Relaxed structures from a DFT study of a free-standing (111) film of 5 cation layers cut from polar orthorhombic (Pca21) Hf0.5Zr0.5O2; polar axis c, Hf and Zr in alternate planes, with 1 HF taken up on each face per 45 Å² cell

They can include metastable forms, forms that only their symmetry keeps from distorting, and reference structures, such as a clean host or a free molecule. Many lattices were held, and may come from another functional. Learned potentials proposed many of the starting structures, and made any amorphous part.

A film (2 F, 2 H, 10 Hf, 40 O and 10 Zr atoms), relaxed in r2SCAN+rVV10:
64
Lattice="7.1419 0 0 3.5415 6.3552 0 0 0 29.6" pbc="T T F"
F 6.408 4.795 6.979
H 5.136 5.831 7.177
O 4.49 6.331 7.724
O 8.787 5.784 8.008
O 3.502 2.422 8.06
O 6.896 2.45 8.446
Hf 5.143 1.358 8.779
Zr 1.765 1.618 8.789
Hf 7.147 4.577 8.797
Zr 3.331 4.878 9.006
O 3.316 0.223 9.465
O 8.896 3.651 9.517
O 5.209 4.372 9.537
O 6.582 0.25 9.971
O 4.685 2.002 10.683
O 1.593 1.478 10.83
O 7.2 4.577 11.086
O 3.355 4.505 11.421
Zr 3.477 0.441 11.613
Zr 5.372 3.691 11.65
Hf 8.797 3.37 11.789
Hf 7.167 0.296 11.938
O 6.949 2.302 12.412
O 5.378 5.764 12.456
O 5.206 0.073 12.552
O 2.955 2.105 12.846
O 5.114 3.519 13.724
O 8.289 4.05 13.657
O 7.21 0.231 14.08
O 3.362 0.15 14.644
Zr 7.022 2.498 14.602
Hf 5.215 5.378 14.747
Zr 8.89 5.721 14.713
Hf 3.573 2.287 14.825
O 5.397 1.465 15.389
O 3.359 4.293 15.386
O 1.606 2.1 15.495
O 6.509 4.106 15.82
O 4.681 6.026 16.625
O 8.704 5.548 16.748
O 3.616 2.247 17.017
Zr 1.779 1.344 17.598
O 6.927 2.145 17.595
Zr 3.444 4.484 17.568
Hf 5.204 1.086 17.797
Hf 7.093 4.296 17.824
O 6.92 6.296 18.339
O 8.931 3.458 18.376
O 5.157 4.074 18.482
O 10.07 6.118 18.807
O 1.618 1.178 19.616
O 4.644 1.718 19.649
O 7.181 4.298 20.041
Hf 8.719 2.966 20.529
Zr 3.445 0.104 20.57
O 3.248 4.113 20.604
Zr 5.302 3.425 20.755
Hf 10.546 6.324 20.759
O 6.957 2.024 21.213
O 5.244 5.52 21.265
O 8.692 6.093 21.486
O 2.716 1.716 21.836
H 3.373 2.129 22.429
F 4.841 3.036 22.621

A film (2 F, 2 H, 10 Hf, 40 O and 10 Zr atoms), relaxed in r2SCAN+rVV10:
64
Lattice="7.1419 0 0 3.5415 6.3552 0 0 0 29.9" pbc="T T F"
F 6.426 4.791 7.011
H 5.157 5.83 7.202
O 4.51 6.33 7.747
O 8.803 5.785 8.037
O 3.52 2.422 8.091
O 6.914 2.449 8.478
Hf 5.161 1.358 8.812
Zr 1.781 1.616 8.815
Hf 7.163 4.576 8.829
Zr 3.351 4.874 9.029
O 3.334 0.222 9.496
O 8.913 3.651 9.545
O 5.225 4.371 9.567
O 6.606 0.248 9.996
O 4.706 2.001 10.716
O 1.611 1.479 10.856
O 7.218 4.575 11.12
O 3.371 4.503 11.45
Zr 3.493 0.441 11.643
Zr 5.387 3.691 11.693
Hf 8.816 3.368 11.811
Hf 7.189 0.294 11.961
O 6.967 2.299 12.444
O 5.395 5.768 12.479
O 5.228 0.067 12.578
O 2.973 2.104 12.875
O 8.316 4.042 13.686
O 5.127 3.53 13.763
O 7.226 0.225 14.106
Zr 7.05 2.491 14.629
O 3.39 0.143 14.651
Zr 8.908 5.722 14.715
Hf 5.235 5.394 14.801
Hf 3.574 2.278 14.864
O 5.417 1.466 15.418
O 3.37 4.294 15.423
O 1.617 2.08 15.535
O 6.534 4.1 15.848
O 4.72 6.037 16.676
O 8.709 5.57 16.766
O 3.636 2.216 17.048
O 6.927 2.142 17.646
Zr 3.455 4.478 17.569
Hf 5.221 1.067 17.769
Zr 1.776 1.378 17.752
Hf 7.152 4.287 17.826
O 8.959 3.481 18.262
O 6.887 6.269 18.393
O 5.186 4.021 18.522
O 10.156 6.125 18.812
O 4.647 1.652 19.624
O 1.643 1.302 19.816
O 7.215 4.234 20.038
Zr 5.307 3.386 20.54
Zr 3.459 0.056 20.575
O 3.308 4.043 20.587
Hf 10.579 6.324 20.759
Hf 8.702 3.068 21.01
O 6.766 1.993 21.283
O 5.262 5.45 21.308
O 8.734 5.972 21.421
O 3.026 1.665 21.931
H 3.093 1.648 22.889
F 8.457 3.506 22.861

A film (2 F, 2 H, 10 Hf, 40 O and 10 Zr atoms), relaxed in r2SCAN+rVV10:
64
Lattice="7.1419 0 0 3.5415 6.3552 0 0 0 29.8" pbc="T T F"
F 6.878 4.702 7.015
H 8.743 5.941 7.013
O 8.922 6.019 7.957
O 4.661 6.262 8.147
O 3.545 2.482 8.181
O 6.979 2.445 8.586
Zr 1.789 1.618 8.876
Hf 7.136 4.613 8.931
Hf 5.169 1.615 9.051
Zr 3.486 4.953 9.131
O 3.465 0.239 9.632
O 8.906 3.804 9.579
O 5.274 4.117 9.648
O 6.414 0.219 10.166
O 1.594 1.5 10.926
O 4.659 2.047 10.956
O 7.204 4.594 11.274
O 3.409 4.519 11.556
Zr 3.499 0.445 11.773
Hf 8.829 3.395 11.907
Zr 5.409 3.725 11.879
Hf 7.153 0.316 12.085
O 6.973 2.316 12.571
O 5.378 5.794 12.608
O 5.212 0.088 12.745
O 2.927 2.116 13.013
O 8.317 4.058 13.8
O 5.129 3.534 13.91
O 7.22 0.238 14.238
O 3.371 0.161 14.814
Zr 7.046 2.506 14.762
Hf 5.223 5.401 14.927
Zr 8.901 5.724 14.876
Hf 3.579 2.293 14.987
O 5.412 1.477 15.547
O 3.37 4.302 15.557
O 1.618 2.106 15.668
O 6.54 4.121 15.98
O 4.694 6.037 16.797
O 8.72 5.562 16.918
O 3.629 2.255 17.183
Zr 3.454 4.494 17.739
Zr 1.795 1.357 17.772
O 6.941 2.156 17.764
Hf 5.219 1.097 17.962
Hf 7.108 4.307 17.989
O 8.945 3.467 18.545
O 6.932 6.307 18.507
O 5.172 4.084 18.646
O 10.086 6.13 18.977
O 1.633 1.19 19.789
O 4.658 1.728 19.816
O 7.195 4.309 20.207
Zr 3.46 0.114 20.738
Hf 8.733 2.978 20.7
O 3.263 4.124 20.77
Zr 5.316 3.436 20.922
Hf 10.561 6.335 20.929
O 6.97 2.035 21.382
O 5.259 5.531 21.435
O 8.707 6.102 21.654
O 2.732 1.727 22.005
H 3.388 2.14 22.598
F 4.856 3.048 22.787
